Relaxed surfaces of HfTi2O6 (Fddd)

Miller indices refer to the conventional cell with roughly a = 5.5 Å, b = 16.4 Å, c = 9.9 Å. A slab's termination, or an adsorbate's site, needn't be the most stable one. Unless it was free, the lattice is the bulk crystal's, which may come from another functional.

A (131) slab (6 Hf, 36 O and 12 Ti atoms), relaxed in r2SCAN+rVV10:
54
Lattice="5.6358 0 0 -1.7075 10.8494 0 0 0 24.6197" pbc="T T F"
O 3.203 0.916 7.577
O 4.344 4.587 7.577
O -0.139 8.257 7.596
O 1.401 5.594 8.172
O 0.065 2.083 8.313
O 2.747 9.302 8.303
Ti 0.22 4.038 8.445
Hf 1.555 7.638 8.417
Ti 4.613 0.401 8.531
O 2.142 3.421 8.98
Ti 3.19 5.015 8.961
O 3.469 6.917 8.993
Ti -1.146 8.632 9.041
O -0.883 10.543 9.008
Hf 1.918 1.401 9.051
O 4.927 4.407 9.927
O 0.606 7.99 10.028
O 3.699 0.723 10.053
O 1.521 1.539 11.12
O 2.71 5.182 11.055
O 4.184 8.719 11.062
Ti 3.185 0.899 12.011
O 4.238 2.524 12.033
Hf 4.469 4.544 11.957
Ti 0.176 8.14 11.987
O -0.062 6.238 12.074
O 1.174 9.853 12.063
O 1.969 7.454 12.546
O 5.012 0.319 12.587
Ti 0.429 1.944 12.609
O 0.733 3.839 12.557
Ti 1.731 5.552 12.632
Hf 3.073 9.148 12.663
O 2.093 1.304 13.499
O 3.359 4.973 13.558
O -0.803 8.51 13.565
O -0.085 2.12 14.566
O 1.3 5.702 14.591
O 2.615 9.285 14.692
Hf 1.696 1.442 15.569
O 2.789 3.15 15.612
Ti 3.053 5.06 15.579
O 4.074 6.775 15.626
O -0.235 10.271 15.64
Ti -1.284 8.678 15.658
Ti 4.637 2.441 16.089
Hf 0.351 6.054 16.203
Ti 1.687 9.654 16.175
O 3.548 0.76 16.306
O 4.795 4.39 16.316
O 0.505 8.098 16.448
O 0.411 1.927 17.043
O 2.046 5.436 17.024
O 3.199 9.105 17.043

A (012) slab (10 Hf, 60 O and 20 Ti atoms), relaxed in r2SCAN+rVV10:
90
Lattice="5.4332 0 0 -2.7166 17.0667 0 0 0 27.3346" pbc="T T F"
O 1.103 3.672 7.637
O 1.74 6.594 7.582
Ti 2.238 4.975 8.122
O 3.677 1.278 8.342
O 3.955 4.341 8.447
Hf -0.305 2.645 8.62
O -0.123 8.686 8.59
O -0.424 11.592 8.628
Ti -1.189 10.013 9.042
O -1.33 15.907 8.995
Hf 1.295 7.54 9.329
Ti 2.597 0.202 9.369
O 2.586 9.132 9.42
O 1.123 1.508 9.469
O 1.739 13.502 9.649
O 2.385 5.722 9.853
Ti 2.873 14.904 9.976
O 1.374 16.194 10.007
O -0.205 6.372 10.27
Hf 0.29 12.351 10.333
Ti 4.054 4.944 10.448
O -0.126 3.442 10.465
O -1.163 13.72 10.677
O -1.136 10.436 10.807
O 2.601 0.787 11.223
O 2.673 3.546 11.206
Ti 1.321 2.24 11.276
O 1.553 11.006 11.314
O 1.374 8.051 11.424
Ti 2.694 9.504 11.434
O 2.914 15.344 11.837
Hf 1.388 16.701 12.017
O -0.032 1.173 12.145
O 4.061 8.201 12.208
O 4.16 5.434 12.27
Ti 0.033 6.929 12.255
O 0.121 12.705 12.52
Ti -1.232 14.066 12.606
O 0.127 15.404 12.858
O 1.333 5.758 13.138
O 1.331 2.784 13.241
Hf 2.703 4.266 13.165
O 2.629 10.047 13.275
Ti 1.38 11.536 13.28
O 2.833 12.889 13.3
O 3.958 0.307 14.034
Ti -0.022 1.659 14.055
O 4.162 3.148 14.06
O 0.028 10.412 14.094
O 0.025 7.438 14.196
Hf -1.345 8.93 14.17
O -1.485 14.859 14.476
Ti -0.126 16.197 14.728
O 1.238 0.491 14.815
O 2.73 4.995 15.126
Ti 1.325 6.266 15.08
O 2.631 7.762 15.065
O 1.39 12.022 15.19
Hf 2.686 13.561 15.317
O 1.161 14.919 15.498
Ti 4.098 3.691 15.9
O -0.016 5.145 15.911
O -0.195 2.19 16.021
O -1.315 9.65 16.128
Ti 0.037 10.956 16.058
O -1.243 12.409 16.112
O 2.494 2.759 16.527
O -0.196 16.543 16.657
Ti 2.737 8.252 16.887
O 1.485 9.753 16.87
Hf 1.068 0.845 17.001
O 1.563 6.824 17.064
O 2.701 14.069 17.328
Ti 1.202 15.358 17.358
O -1.026 7.473 17.481
O 2.336 16.76 17.685
O 4.205 4.064 17.914
O 0.236 11.688 17.865
Hf 0.063 5.656 18.006
Ti -1.239 12.994 17.966
Ti 2.548 3.183 18.292
O -0.029 14.355 18.339
O 1.782 1.604 18.707
O 1.481 4.51 18.745
Hf 1.663 10.551 18.714
O 2.837 8.854 18.888
O 3.115 11.918 18.993
Ti -0.88 8.221 19.212
O 0.256 9.524 19.698
O -0.382 6.602 19.753

A (011) slab (6 Hf, 36 O and 12 Ti atoms), relaxed in r2SCAN+rVV10:
54
Lattice="5.4332 0 0 0 9.5449 0 0 0 27.0446" pbc="T T F"
O 4.857 4.137 7.513
O 1.935 8.909 7.513
O 5.196 1.273 8.192
O 1.595 6.046 8.192
Ti 4.142 2.685 8.279
Ti 2.649 7.458 8.279
O 2.456 2.084 8.85
O 4.336 6.856 8.85
Hf 1.294 0.422 9.113
Hf 0.064 5.194 9.113
O 4.232 3.576 9.897
O 2.56 8.349 9.897
O 1.445 4.249 10.363
O 5.347 9.022 10.363
Ti 2.622 2.824 10.783
Ti 4.17 7.596 10.783
O 1.364 1.425 11.051
O 5.427 6.198 11.051
O 4.029 1.743 11.773
O 2.762 6.515 11.773
Ti 0.009 0.485 12.09
Ti 1.35 5.257 12.09
O 2.613 3.808 12.423
O 4.178 8.58 12.423
O 0.019 4.34 13.174
O 1.339 9.113 13.174
Hf 4.089 2.891 13.522
Hf 2.702 7.664 13.522
O 0.019 1.442 13.871
O 1.339 6.214 13.871
O 2.613 1.974 14.621
O 4.178 6.747 14.621
Ti 1.35 0.525 14.955
Ti 0.009 5.297 14.955
O 4.029 4.039 15.271
O 2.762 8.812 15.271
O 1.364 4.357 15.994
O 5.427 9.129 15.994
Ti 2.622 2.958 16.261
Ti 4.17 7.731 16.261
O 1.445 1.533 16.682
O 5.347 6.305 16.682
O 4.232 2.206 17.147
O 2.56 6.978 17.147
Hf 0.064 0.588 17.931
Hf 1.294 5.361 17.931
O 2.456 3.698 18.195
O 4.336 8.471 18.195
Ti 4.142 3.097 18.766
Ti 2.649 7.869 18.766
O 5.196 4.509 18.853
O 1.595 9.281 18.853
O 4.857 1.645 19.532
O 1.935 6.418 19.532

A (151) slab (8 Hf, 48 O and 16 Ti atoms), relaxed in r2SCAN+rVV10:
72
Lattice="5.6358 0 0 0.9114 14.4344 0 0 0 26.2472" pbc="T T F"
O 3.085 0.533 7.414
O 1.121 3.136 7.559
Hf 2.874 2.398 8.111
O 4.085 4.026 8.395
O 2.745 6.569 8.419
Ti 5.252 14.339 8.594
O 1.143 13.396 8.676
O 4.736 1.629 8.982
Ti 0.212 3.198 9.116
Ti 4.167 5.805 9.166
O 5.267 7.472 9.37
O 3.825 10.094 9.37
O 0.388 5.016 9.551
O 1.935 2.268 9.806
Hf 1.49 6.641 9.988
Ti 5.333 9.312 10.014
O 0.878 10.834 10.194
O 4.763 13.651 10.227
O 1.662 8.581 10.469
Hf 1.079 12.821 10.616
O 3.27 5.685 10.734
Ti 2.674 10.112 10.848
O 5.588 2.797 11.111
O 2.887 11.991 11.317
O 2.148 14.422 11.37
O 4.424 9.247 11.553
Ti 1.518 1.875 11.748
O 1.115 6.211 12.02
Ti 3.84 13.582 11.977
O 3.288 1.031 12.195
O 2.524 3.491 12.263
O 5.646 12.753 12.41
Hf 4.403 2.664 12.699
Ti 2.792 5.353 12.688
O 2.276 9.773 12.866
O 3.848 6.912 13.095
O 4.606 4.644 13.152
O 0.541 1.783 13.381
Hf 4.051 8.892 13.549
Ti 5.662 6.203 13.559
O 3.719 13.238 13.837
O 5.93 8.065 13.984
O 5.165 10.526 14.052
O 1.703 5.345 14.228
Ti 5.525 12.409 14.271
Ti 1.3 9.681 14.5
O 4.029 2.309 14.694
O 1.582 11.569 14.877
O 6.478 13.999 14.931
O 2.866 8.759 15.136
Ti 0.144 1.444 15.399
O 5.184 5.871 15.513
Hf 2.65 13.17 15.631
O 1.156 2.975 15.778
O 4.602 12.339 16.02
O 1.94 0.722 16.053
Ti 3.121 2.245 16.233
Hf 1.328 4.915 16.259
O 0.883 9.288 16.441
O 2.43 6.54 16.697
O 4.629 1.462 16.878
O 3.187 4.084 16.877
Ti 4.287 5.751 17.082
Ti 2.606 8.359 17.131
O 3.718 9.927 17.265
O 2.587 12.594 17.572
Ti 4.113 11.651 17.654
O 5.709 4.987 17.828
O 4.369 7.53 17.853
Hf 5.579 9.159 18.136
O 1.697 8.42 18.688
O 5.368 11.023 18.833

A (117) slab (16 Hf, 96 O and 32 Ti atoms), relaxed in r2SCAN+rVV10:
144
Lattice="8.6083 0 0 2.6072 18.7078 0 0 0 25.7731" pbc="T T F"
O 7.022 4.625 7.532
O 7.383 1.733 7.579
O 4.341 3.244 7.595
O 4.808 14.203 7.62
Ti 6.194 3.049 7.847
O 6.252 11.579 7.848
O 3.728 6.261 7.981
O 10.046 16.015 8.01
Hf 2.931 4.548 8.139
O 8.649 7.461 8.16
Ti 6.274 13.398 8.195
O 2.316 13.146 8.377
Hf 3.115 14.95 8.464
O 6.913 17.518 8.511
O 0.989 4.832 8.588
Ti 7.874 5.896 8.572
O 7.594 14.724 8.617
O 1.214 0.386 8.844
O 5.064 9.233 8.768
Ti 8.526 16.584 8.841
Ti 4.402 7.594 9.114
O 1.537 10.752 9.13
O 6.164 6.664 9.158
O 4.351 16.458 9.207
Hf 9.36 8.977 9.312
Ti 5.318 18.092 9.296
Hf 8.065 1.094 9.377
Ti 5.847 10.751 9.439
O 6.136 2.563 9.626
O 2.608 8.141 9.585
O 9.451 18.158 9.606
O 7.568 9.808 9.859
Ti 2.299 12.185 9.86
O 6.325 12.868 9.946
O 2.926 3.892 9.987
O 3.643 1.118 10.096
O 4.112 11.438 10.146
Ti 4.452 2.772 10.447
O 7.967 5.365 10.416
O 3.345 14.476 10.393
O 8.904 2.672 10.453
Ti 1.011 4.407 10.619
O 8.634 16.078 10.645
O 9.292 13.055 10.707
Hf 7.67 14.24 10.664
O 4.37 7.147 10.944
Hf 6.146 6.124 11.132
Ti 4.272 15.878 11.121
O 5.218 17.669 11.118
O 5.166 4.395 11.236
O 9.42 8.628 11.282
O 6.004 15.124 11.443
O 7.789 0.687 11.533
O 1.84 5.982 11.451
Ti 2.552 7.782 11.519
Ti 9.503 17.702 11.516
O 5.988 10.37 11.59
O 2.598 16.778 11.704
Ti 7.588 9.481 11.805
O 6.995 7.695 11.974
O 2.46 12.065 12.022
Hf 3.483 0.489 12.093
O 4.405 2.335 12.244
Hf 4.252 11.185 12.235
O 3.373 9.333 12.331
O 7.878 18.29 12.26
Ti 8.627 2.128 12.462
O 0.906 3.89 12.492
O 8.511 10.993 12.572
Ti 9.431 12.675 12.618
O 1.726 1.254 12.697
O 7.7 13.719 12.685
O 6.962 2.913 13.088
O 4.328 15.378 13.076
Ti 5.232 3.958 13.155
O 6.152 5.639 13.201
O 5.148 12.743 13.282
Ti 6.035 14.505 13.311
O 2.681 7.299 13.442
Hf 1.802 5.447 13.538
O 10.257 14.298 13.529
O 9.392 17.05 13.513
Hf 2.571 16.143 13.68
O 3.594 4.568 13.751
O 7.667 8.937 13.8
Ti 7.075 7.152 13.968
O 6.063 18.563 14.069
O 8.675 6.262 14.183
O 6.873 15.946 14.24
O 8.658 1.508 14.33
Ti 3.502 8.85 14.254
O 4.214 10.651 14.322
Ti 7.767 17.638 14.257
O 5.243 8.004 14.491
O 9.496 12.238 14.537
Hf 8.517 10.509 14.641
Ti 1.782 0.754 14.652
O 3.443 17.671 14.655
O 1.684 9.485 14.83
O 6.028 0.554 15.128
Hf 6.992 2.393 15.109
O 5.371 3.578 15.066
Ti 5.043 12.225 15.154
Ti 10.211 13.86 15.326
O 5.758 13.961 15.32
O 2.709 2.156 15.38
O 6.695 11.268 15.357
O 1.942 5.194 15.627
O 2.411 15.514 15.677
O 8.337 3.764 15.827
O 3.128 12.741 15.786
Ti 3.755 4.447 15.913
O 7.095 6.824 15.914
O 8.527 14.069 16.147
O 3.446 8.491 16.188
O 7.818 17.182 16.167
Ti 8.815 5.882 16.334
Hf 6.597 15.539 16.396
Hf 5.303 7.656 16.461
Ti 3.343 17.248 16.477
O 1.703 0.175 16.566
O 4.517 5.88 16.643
O 8.498 9.968 16.615
Ti 1.652 9.038 16.659
Ti 6.136 0.048 16.932
O 4.84 16.246 16.929
O 9.599 7.399 17.005
O 7.069 1.908 17.156
Ti 6.788 10.737 17.201
O 5.065 11.8 17.186
Hf 2.939 1.683 17.309
O 10.356 17.822 17.262
O 3.738 3.487 17.396
Ti 8.389 3.235 17.578
O 6.013 9.171 17.613
Hf 3.123 12.084 17.634
O 4.616 0.617 17.764
O 2.326 10.371 17.792
O 8.41 5.053 17.925
Ti 8.468 13.584 17.926
O 1.246 2.429 18.153
O 7.64 12.008 18.241
O 10.321 13.388 18.178
O 7.28 14.9 18.194

A (130) slab (12 Hf, 72 O and 24 Ti atoms), relaxed in r2SCAN+rVV10:
108
Lattice="9.8757 0 0 0 11.5387 0 0 0 24.7223" pbc="T T F"
O 7.876 0.076 7.345
O 9.534 1.897 7.323
O 9.406 5.845 7.345
O 7.748 7.666 7.323
O 7.78 3.872 7.425
O 9.503 9.641 7.425
O 5.707 1.911 7.458
O 1.7 7.681 7.458
O 1.901 0.016 7.569
O 2.026 3.898 7.631
O 5.506 5.785 7.569
O 5.381 9.668 7.631
Ti 0.091 0.018 7.694
Ti 7.455 1.932 7.734
Hf 0.043 3.889 7.656
Ti 7.316 5.788 7.694
Ti 9.828 7.701 7.734
Hf 7.364 9.659 7.656
Ti 2.491 0.04 9.344
Hf 4.993 1.945 9.347
Ti 4.916 5.809 9.344
Hf 2.414 7.714 9.347
O 2.881 1.938 9.41
Ti 2.493 3.864 9.365
O 4.491 3.915 9.406
O 2.942 5.756 9.433
O 4.526 7.708 9.41
Ti 4.914 9.634 9.365
O 2.916 9.685 9.406
O 4.465 11.526 9.433
O 0.36 0.054 9.461
O 7.169 1.918 9.532
O 0.291 3.881 9.545
O 7.047 5.823 9.461
O 0.238 7.688 9.532
O 7.116 9.65 9.545
O 1.928 3.856 11.299
O 5.479 9.625 11.299
O 2.093 0.024 11.353
O 5.441 1.964 11.379
O 5.313 5.793 11.353
O 1.966 7.733 11.379
Hf 0.016 0.027 11.491
O 7.79 0.029 11.494
Ti 7.428 1.944 11.523
O 9.408 2.001 11.506
O 7.839 3.818 11.463
Ti 9.854 3.878 11.49
Hf 7.391 5.796 11.491
O 9.493 5.799 11.494
Ti 9.855 7.714 11.523
O 7.874 7.77 11.506
Ti 7.428 9.647 11.49
O 9.444 9.587 11.463
Ti 2.491 0.025 13.232
O 2.936 1.903 13.216
Ti 4.917 1.959 13.2
Hf 2.453 3.877 13.231
O 4.555 3.874 13.229
Ti 4.916 5.795 13.232
Ti 2.49 7.728 13.2
O 4.47 7.672 13.216
O 2.852 9.643 13.229
Hf 4.954 9.646 13.231
O 4.506 0.085 13.259
O 6.903 1.939 13.343
O 2.901 5.854 13.259
O 0.503 7.708 13.343
O 0.541 0.048 13.424
O 0.376 3.879 13.369
O 6.866 5.817 13.424
O 7.031 9.649 13.369
O 2.178 0.022 15.177
O 5.175 1.985 15.191
O 5.228 5.792 15.177
O 2.231 7.754 15.191
O 9.464 1.965 15.312
O 2.109 3.849 15.261
O 7.88 3.916 15.29
O 9.429 5.757 15.317
O 7.819 7.734 15.312
O 5.298 9.619 15.261
O 9.402 9.686 15.29
O 7.854 11.527 15.317
Ti 9.852 0.039 15.357
Hf 7.351 1.958 15.375
Ti 9.854 3.863 15.379
Ti 7.431 5.808 15.357
Hf 0.055 7.728 15.375
Ti 7.428 9.633 15.379
Ti 4.89 1.971 16.989
Ti 2.378 3.885 17.028
Ti 2.517 7.741 16.989
Ti 5.029 9.654 17.028
O 0.443 0.005 17.091
Hf 2.426 0.014 17.067
Hf 4.98 5.783 17.067
O 6.964 5.774 17.091
O 0.568 3.887 17.153
O 6.839 9.657 17.153
O 4.565 0.032 17.298
O 6.638 1.992 17.264
O 2.842 5.801 17.298
O 0.769 7.761 17.264
O 2.81 2.007 17.4
O 4.468 3.827 17.377
O 4.596 7.776 17.4
O 2.939 9.596 17.377

A (171) slab (10 Hf, 60 O and 20 Ti atoms), relaxed in r2SCAN+rVV10:
90
Lattice="5.6358 0 0 -2.1055 18.5557 0 0 0 27.2589" pbc="T T F"
O 4.434 5.907 7.193
O 2.415 8.428 7.711
Hf 4.185 7.648 8.149
O 1.577 4.213 8.207
Ti 0.032 5.114 8.292
O -0.246 9.217 8.663
O 0.383 6.756 8.971
O 4.045 11.731 9.091
O 1.613 1.395 9.341
Ti 1.521 8.285 9.272
Ti -0.169 10.855 9.703
O -0.446 4.106 9.77
O 3.246 7.286 9.811
Hf 1.525 3.277 10.007
O 1.693 10.023 9.954
O 0.932 12.469 10.169
O 2.364 18.35 10.334
Ti 2.931 0.726 10.397
O -0.527 15.054 10.567
Hf 2.793 11.552 10.655
O 3.303 2.43 10.915
O 2.608 4.804 10.983
Ti 0.985 14.187 11.082
O 1.288 7.626 11.204
O -1.062 10.489 11.235
O 2.955 13.386 11.447
O 2.173 15.654 11.467
Ti 4.335 3.927 11.561
Ti 2.832 6.585 11.657
O 0.467 2.976 11.816
O 4.643 5.726 11.984
Ti -1.675 14.847 12.033
O 0.396 18.438 11.954
Hf 2.348 17.556 12.188
O 3.853 8.108 12.434
O 2.419 10.806 12.594
O 0.082 13.904 12.601
Hf 0.112 7.25 12.76
O -1.489 16.637 12.781
O 5.554 0.501 13.12
Ti 4.09 9.868 13.124
O 1.872 6.242 13.271
O 4.207 3.312 13.352
O 0.279 9.108 13.523
Ti 0.334 2.353 13.596
O -0.478 11.347 13.736
Ti -0.533 18.102 13.663
O 1.23 17.144 13.907
O 3.564 14.213 13.988
O 1.988 1.399 14.139
Ti 1.346 10.587 14.135
O 1.29 3.818 14.478
Hf -0.311 13.205 14.499
O -0.281 6.551 14.658
O 3.018 9.649 14.664
O 1.584 12.347 14.825
Hf 3.088 2.899 15.07
Ti 1.476 5.608 15.225
O 5.041 2.018 15.305
O 0.794 14.729 15.274
O -0.666 17.479 15.443
Ti 2.605 13.87 15.602
Ti 1.102 16.529 15.698
O 3.264 4.801 15.791
O 2.481 7.07 15.812
O 0.863 9.966 16.024
O 4.149 12.83 16.055
Ti 4.452 6.268 16.177
O 2.829 15.651 16.276
O 2.133 18.026 16.343
Hf 2.644 8.903 16.604
O 0.328 5.401 16.692
Ti 4.611 1.174 16.862
O 3.073 2.106 16.925
O 4.505 7.986 17.09
O 3.744 10.433 17.305
Hf -1.724 17.178 17.252
O 2.191 13.169 17.448
O 0.247 16.349 17.489
Ti -0.03 9.6 17.556
O 0.294 0.505 17.918
Ti 3.916 12.17 17.987
O 1.392 8.725 18.168
O -0.582 13.699 18.288
O 0.047 11.239 18.596
Ti -0.231 15.341 18.967
Hf 1.252 12.808 19.109
O -1.776 16.242 19.052
O 3.022 12.027 19.548
O 1.003 14.548 20.066

A (140) slab (14 Hf, 84 O and 28 Ti atoms), relaxed in r2SCAN+rVV10:
126
Lattice="9.8757 0 0 4.9379 13.5941 0 0 0 26.2628" pbc="T T F"
O 4.233 10.418 7.119
O 10.732 10.016 7.365
O 9.39 0.514 7.842
Ti 12.414 10.487 7.785
O 6.947 11.983 7.866
Hf 4.97 12.137 7.863
O 12.582 12.298 7.884
O 5.436 0.41 8.15
O 7.737 2.338 8.071
Ti 7.227 0.524 8.291
O 1.721 2.238 8.284
Ti 9.85 2.24 8.535
O 9.503 4.171 8.524
O 7.857 6.134 8.668
O 5.357 4.129 8.785
Hf 7.337 4.198 8.778
O 11.821 5.997 8.991
Ti 10.023 5.956 9.099
O 9.585 7.802 9.063
O 5.699 7.937 9.149
Hf 9.978 9.767 9.23
O 7.885 9.753 9.312
Ti 7.459 7.851 9.4
O 12.116 9.926 9.513
Ti 7.468 11.678 9.559
O 9.435 11.754 9.584
O 5.165 11.769 9.736
Ti 4.873 0.062 9.904
O 7.856 13.573 9.942
O 7.001 0.301 10.046
Hf 2.405 1.943 10.163
O 4.493 1.932 10.274
O 10.102 1.936 10.32
Ti 4.895 3.836 10.494
O 2.911 3.886 10.538
O 7.153 3.892 10.654
Ti 2.493 5.755 10.773
O 4.461 5.706 10.85
O 10.273 5.699 10.86
Hf 5.004 7.651 11.013
O 2.874 7.66 11.059
O 7.159 7.535 11.168
O 10.358 9.5 11.288
Ti 12.374 9.523 11.424
O 4.478 9.582 11.396
O 6.864 11.389 11.445
Ti 4.896 11.458 11.628
O 12.78 11.408 11.675
O 10.242 13.3 11.833
Hf 12.327 13.36 11.986
O 14.431 13.362 11.966
O 1.959 1.683 12.164
Ti 9.853 1.653 12.299
O 7.884 1.714 12.354
O 5.501 3.541 12.369
O 9.46 3.521 12.548
Ti 7.456 3.581 12.559
O 2.109 5.484 12.748
O 7.812 5.475 12.889
Hf 9.918 5.473 12.878
O 5.451 7.396 13.033
O 9.434 7.435 13.059
Ti 9.857 9.308 13.098
Ti 7.426 7.35 13.165
O 7.848 9.223 13.204
O 11.832 9.262 13.23
Hf 7.364 11.185 13.384
O 9.47 11.183 13.374
O 5.298 11.174 13.515
O 7.822 13.138 13.715
Ti 9.826 13.077 13.704
O 4.461 1.35 13.909
O 11.781 13.117 13.894
Ti 2.492 1.411 13.964
O 0.51 1.381 14.099
O 2.851 3.296 14.297
Hf 4.956 3.298 14.277
O 7.04 3.358 14.43
Ti 2.511 5.2 14.635
O 4.502 5.25 14.588
O 10.419 5.269 14.817
Ti 4.909 7.135 14.839
O 2.929 7.076 14.867
O 6.925 7.158 14.975
O 10.124 9.123 15.095
O 4.533 8.998 15.204
Hf 12.278 9.007 15.25
O 7.01 10.959 15.403
O 12.821 10.953 15.412
Ti 4.914 10.903 15.49
O 10.13 12.767 15.609
O 14.372 12.772 15.725
Ti 12.387 12.822 15.769
O 2.243 1.128 15.942
O 7.852 1.132 15.989
Hf 9.94 1.121 16.1
O 5.344 2.763 16.216
O 9.426 3.085 16.32
Ti 7.472 3.002 16.358
O 2.242 4.889 16.527
O 7.848 4.904 16.679
Ti 9.814 4.98 16.704
O 5.166 6.732 16.75
Ti 9.824 8.807 16.863
Hf 7.305 6.891 17.033
O 9.398 6.905 16.951
O 11.584 8.721 17.113
O 7.698 8.856 17.2
Ti 7.259 10.702 17.163
O 5.461 10.661 17.272
Hf 9.946 12.46 17.485
O 11.925 12.529 17.478
O 9.425 10.524 17.595
Ti 2.495 0.824 17.728
O 7.78 12.487 17.739
O 0.748 0.826 17.979
Ti 5.118 2.54 17.972
O 6.908 2.654 18.113
O 4.608 0.726 18.191
O 2.955 2.551 18.421
O 4.701 4.36 18.378
Hf 2.437 4.521 18.4
O 10.336 4.675 18.396
Ti 4.869 6.172 18.477
O 6.551 6.643 18.898
O 3.174 6.24 19.144
